Relaxed structures: Ag(111) on VN(001) (rock salt structure)

The metal film is strained to fit the substrate, and the learned potential PET-MAD placed it. DFT then relaxed the substrate's upper half and the film's two nearest planes, with the rest of the film rigid.

The substrate's slab alone (40 N and 40 V atoms), relaxed in r2SCAN+rVV10:
80
Lattice="-5.788 5.788 0 -8.682 -5.788 0 0 0 27.2661" pbc="T T F"
N -11.565 -2.895 5.5
N -8.671 -2.895 5.5
N -5.777 -2.895 5.5
N -14.459 -0.001 5.5
N -11.565 -0.001 5.5
N -8.671 -0.001 5.5
N -5.777 -0.001 5.5
N -2.883 -0.001 5.5
N -8.671 2.893 5.5
N -5.777 2.893 5.5
V -10.115 -4.343 5.735
V -7.221 -4.343 5.735
V -13.009 -1.449 5.735
V -10.115 -1.449 5.735
V -7.221 -1.449 5.735
V -4.327 -1.449 5.735
V -10.115 1.445 5.735
V -7.221 1.445 5.735
V -4.327 1.445 5.735
V -7.221 4.339 5.735
N -7.235 -4.341 7.63
V -8.682 -2.894 7.63
V -5.788 -2.894 7.63
N -10.129 -1.447 7.63
N -7.235 -1.447 7.63
N -4.341 -1.447 7.63
V -11.576 0 7.63
V -8.682 0 7.63
V -5.788 0 7.63
V -2.894 0 7.63
V 0 0 7.63
N -10.129 1.447 7.63
N -7.235 1.447 7.63
N -4.341 1.447 7.63
N -1.447 1.447 7.63
V -8.682 2.894 7.63
V -5.788 2.894 7.63
V -2.894 2.894 7.63
N -7.235 4.341 7.63
N -4.341 4.341 7.63
N -8.648 -5.746 9.693
N -8.659 -2.897 9.71
N -11.543 -2.844 9.703
N -5.875 -2.793 9.685
N -11.576 -0.055 9.714
N -5.706 -0.004 9.704
N -2.917 -0.039 9.712
N -8.794 0.063 9.683
N -8.651 2.877 9.708
N -5.839 2.85 9.695
V -7.114 -4.33 9.757
V -10.062 -1.455 9.843
V -4.344 -1.547 9.836
V -7.291 -1.286 9.82
V -7.246 1.298 9.761
V -1.491 1.428 9.787
V -10.261 1.527 9.775
V -4.285 1.507 9.771
V -4.407 4.284 9.816
V -7.182 4.393 9.823
V -8.742 -2.867 11.62
V -11.56 -2.842 11.624
V -5.722 -2.826 11.612
V -8.65 -0.081 11.614
V -5.78 -0.069 11.617
V -11.527 -0.04 11.628
V -2.833 -0.019 11.628
V -8.771 2.94 11.616
V -5.744 2.977 11.611
V -5.812 5.719 11.607
N -7.223 -4.344 11.74
N -10.125 1.444 11.841
N -7.229 1.423 11.756
N -4.335 1.462 11.799
N -10.115 -4.349 11.863
N -7.232 -1.485 11.902
N -13.002 -1.421 11.914
N -4.317 -1.399 11.941
N -7.246 4.295 11.917
N -10.123 -1.444 11.955

The substrate's slab alone (40 N and 40 V atoms), relaxed in r2SCAN+rVV10:
80
Lattice="-5.788 5.788 0 -8.682 -5.788 0 0 0 27.2661" pbc="T T F"
N -11.565 -2.895 5.5
N -8.671 -2.895 5.5
N -5.777 -2.895 5.5
N -14.459 -0.001 5.5
N -11.565 -0.001 5.5
N -8.671 -0.001 5.5
N -5.777 -0.001 5.5
N -2.883 -0.001 5.5
N -8.671 2.893 5.5
N -5.777 2.893 5.5
V -10.115 -4.343 5.735
V -7.221 -4.343 5.735
V -13.009 -1.449 5.735
V -10.115 -1.449 5.735
V -7.221 -1.449 5.735
V -4.327 -1.449 5.735
V -10.115 1.445 5.735
V -7.221 1.445 5.735
V -4.327 1.445 5.735
V -7.221 4.339 5.735
N -7.235 -4.341 7.63
V -8.682 -2.894 7.63
V -5.788 -2.894 7.63
N -10.129 -1.447 7.63
N -7.235 -1.447 7.63
N -4.341 -1.447 7.63
V -11.576 0 7.63
V -8.682 0 7.63
V -5.788 0 7.63
V -2.894 0 7.63
V 0 0 7.63
N -10.129 1.447 7.63
N -7.235 1.447 7.63
N -4.341 1.447 7.63
N -1.447 1.447 7.63
V -8.682 2.894 7.63
V -5.788 2.894 7.63
V -2.894 2.894 7.63
N -7.235 4.341 7.63
N -4.341 4.341 7.63
N -11.562 -2.89 9.709
N -8.666 -2.892 9.708
N -5.771 -2.894 9.709
N -14.457 0.004 9.708
N -11.56 0.002 9.709
N -8.664 0.001 9.709
N -5.772 0.001 9.709
N -2.879 0.004 9.709
N -8.665 2.896 9.709
N -5.774 2.897 9.709
V -10.11 -4.336 9.809
V -7.218 -4.339 9.809
V -13.008 -1.442 9.808
V -10.108 -1.444 9.808
V -7.216 -1.446 9.809
V -4.321 -1.445 9.807
V -10.106 1.447 9.807
V -7.216 1.448 9.809
V -4.325 1.451 9.808
V -7.217 4.346 9.809
V -8.688 -2.899 11.632
V -5.796 -2.895 11.631
V -11.582 -0.003 11.631
V -8.688 -0.005 11.632
V -5.795 -0.001 11.631
V -2.898 -0.006 11.631
V -8.687 2.889 11.632
V -5.794 2.89 11.632
V -2.899 2.889 11.631
V -5.793 5.783 11.632
N -7.235 -4.344 11.881
N -10.129 -1.45 11.88
N -7.235 -1.45 11.881
N -4.341 -1.45 11.879
N -10.129 1.445 11.879
N -7.235 1.444 11.881
N -4.341 1.444 11.879
N -1.447 1.444 11.88
N -7.235 4.338 11.881
N -4.341 4.338 11.88

The strained film alone (48 Ag atoms), relaxed in r2SCAN+rVV10:
48
Lattice="-5.788 5.788 0 -8.682 -5.788 0 0 0 27.2661" pbc="T T F"
Ag -8.533 -5.046 14.059
Ag -10.463 -3.116 14.059
Ag -7.81 -2.152 14.059
Ag -12.392 -1.187 14.059
Ag -5.157 -1.187 14.059
Ag -9.739 -0.222 14.059
Ag -2.504 -0.222 14.059
Ag -7.086 0.742 14.059
Ag -11.668 1.707 14.059
Ag -4.434 1.707 14.059
Ag -9.016 2.672 14.059
Ag -6.363 3.636 14.059
Ag -7.539 -3.77 16.425
Ag -4.886 -2.805 16.425
Ag -9.468 -1.841 16.425
Ag -6.815 -0.876 16.425
Ag -11.398 0.089 16.425
Ag -4.162 0.089 16.425
Ag -8.745 1.053 16.425
Ag -1.51 1.053 16.425
Ag -6.092 2.018 16.425
Ag -3.439 2.983 16.425
Ag -8.021 3.947 16.425
Ag -5.368 4.912 16.425
Ag -9.201 -3.449 18.77
Ag -6.549 -2.485 18.77
Ag -11.131 -1.52 18.77
Ag -3.896 -1.52 18.77
Ag -8.478 -0.555 18.77
Ag -1.243 -0.555 18.77
Ag -13.06 0.409 18.77
Ag -5.825 0.409 18.77
Ag -10.407 1.374 18.77
Ag -3.172 1.374 18.77
Ag -7.754 2.339 18.77
Ag -5.102 3.303 18.77
Ag -8.8 -5.057 21.123
Ag -6.147 -4.093 21.123
Ag -10.729 -3.128 21.123
Ag -8.076 -2.163 21.123
Ag -12.658 -1.199 21.123
Ag -5.423 -1.198 21.123
Ag -10.005 -0.234 21.123
Ag -2.77 -0.234 21.123
Ag -7.353 0.731 21.123
Ag -4.7 1.695 21.123
Ag -9.282 2.66 21.123
Ag -6.629 3.625 21.123
